Relaxed surfaces of Tl2SiF6 (P-3m1)

Miller indices refer to the conventional cell with roughly a = 5.7 Å, c = 4.7 Å. A slab's termination, or an adsorbate's site, needn't be the most stable one. Unless it was free, the lattice is the bulk crystal's, which may come from another functional.

A (0001) slab (18 F, 3 Si and 6 Tl atoms), relaxed in r2SCAN+rVV10:
27
Lattice="5.7021 0 0 -2.8511 4.9382 0 0 0 26.7022" pbc="T T F"
Tl 2.851 1.646 7.32
F 0 1.395 7.648
F -1.643 4.241 7.648
F 1.643 4.241 7.648
Si 0 0 8.603
F 1.213 0.701 9.581
F 4.489 0.701 9.581
F 2.851 3.537 9.581
Tl 0 3.292 10.033
Tl 2.851 1.646 11.926
F 0 1.398 12.385
F -1.64 4.239 12.385
F 1.64 4.239 12.385
Si 0 0 13.351
F 1.211 0.699 14.317
F 4.491 0.699 14.317
F 2.851 3.54 14.317
Tl 0 3.292 14.776
Tl 2.851 1.646 16.67
F 0 1.401 17.121
F -1.638 4.238 17.121
F 1.638 4.238 17.121
Si 0 0 18.099
F 1.208 0.697 19.054
F 4.494 0.697 19.054
F 2.851 3.543 19.054
Tl 0 3.292 19.383

A (01-12) slab (30 F, 5 Si and 10 Tl atoms), relaxed in r2SCAN+rVV10:
45
Lattice="5.7021 0 0 0 10.9447 0 0 0 25.2568" pbc="T T F"
F 1.224 2.264 7.289
F 4.478 2.264 7.289
Tl 2.851 0.016 7.844
F 0 0.387 8.189
Si 0 2.07 8.419
F 0 3.733 8.739
Tl 2.851 3.997 8.882
F 1.645 8.715 9.287
F 4.057 8.715 9.287
F 1.22 1.846 9.623
F 4.482 1.846 9.623
Tl 0 6.463 9.991
F 2.851 6.814 10.167
Si 2.851 8.501 10.446
F 2.851 10.179 10.74
Tl 0 10.596 11.035
F 1.212 4.261 11.453
F 4.49 4.261 11.453
F 1.644 8.27 11.627
F 4.059 8.27 11.627
Tl 2.851 1.957 12.074
F 0 2.379 12.398
Si 0 4.065 12.628
F 0 5.751 12.859
Tl 2.851 6.173 13.182
F 1.644 10.805 13.63
F 4.059 10.805 13.63
F 1.212 3.869 13.804
F 4.49 3.869 13.804
Tl 0 8.478 14.221
F 2.851 8.896 14.517
Si 2.851 10.574 14.811
F 2.851 1.316 15.09
Tl 0 1.667 15.266
F 1.22 6.284 15.634
F 4.482 6.284 15.634
F 1.645 10.36 15.97
F 4.057 10.36 15.97
Tl 2.851 4.133 16.375
F 0 4.397 16.518
Si 0 6.06 16.838
F 0 7.743 17.067
Tl 2.851 8.114 17.413
F 1.224 5.866 17.967
F 4.478 5.866 17.967

A (10-12) slab (30 F, 5 Si and 10 Tl atoms), relaxed in r2SCAN+rVV10:
45
Lattice="5.7021 0 0 0 10.9447 0 0 0 26.92" pbc="T T F"
Tl 0 9.343 7.522
F 2.851 9.372 7.671
F 1.638 7.51 8.578
F 4.065 7.51 8.578
Si 2.851 8.57 9.156
Tl 2.851 5.025 9.462
F 1.625 9.596 9.72
F 4.077 9.596 9.72
F 0 4.941 9.84
F 2.851 7.707 10.622
F 1.209 3.055 10.741
F 4.493 3.055 10.741
Si 0 4.095 11.304
Tl 0 7.681 11.27
Tl 0 0.517 11.428
F 1.215 5.149 11.88
F 4.488 5.149 11.88
F 2.851 0.481 12.017
F 0 3.259 12.788
F 1.633 9.516 12.866
F 4.069 9.516 12.866
Tl 2.851 3.15 13.243
Si 2.851 10.554 13.46
Tl 2.851 7.013 13.677
F 1.633 0.646 14.054
F 4.069 0.646 14.054
F 0 6.903 14.132
F 2.851 9.681 14.903
F 1.215 5.013 15.04
F 4.488 5.013 15.04
Tl 0 9.645 15.492
Tl 0 2.481 15.65
Si 0 6.067 15.616
F 1.209 7.108 16.179
F 4.493 7.108 16.179
F 2.851 2.455 16.298
F 0 5.222 17.08
F 1.625 0.567 17.2
F 4.077 0.567 17.2
Tl 2.851 5.138 17.459
Si 2.851 1.592 17.764
F 1.638 2.652 18.342
F 4.065 2.652 18.342
F 2.851 0.79 19.249
Tl 0 0.819 19.398

A (10-10) slab (18 F, 3 Si and 6 Tl atoms), relaxed in r2SCAN+rVV10:
27
Lattice="4.7165 0 0 0 5.7021 0 0 0 27.5685" pbc="T T F"
Tl 3.233 0 7.372
F 3.811 2.851 7.442
F 1.031 1.622 8.145
F 1.031 4.08 8.145
Si 0.069 2.851 8.795
F 3.803 1.631 9.52
F 3.803 4.071 9.52
F 1.001 2.851 10.229
Tl 1.393 0 10.531
Tl 3.295 2.851 12.098
F 3.769 0 12.372
F 0.974 1.21 13.098
F 0.974 4.492 13.098
Si 0 0 13.784
F 3.743 1.21 14.47
F 3.743 4.492 14.47
F 0.948 0 15.197
Tl 1.422 2.851 15.471
Tl 3.323 0 17.038
F 3.716 2.851 17.339
F 0.914 1.631 18.048
F 0.914 4.071 18.048
Si 4.647 2.851 18.773
F 3.686 1.622 19.424
F 3.686 4.08 19.424
F 0.906 2.851 20.127
Tl 1.483 0 20.196
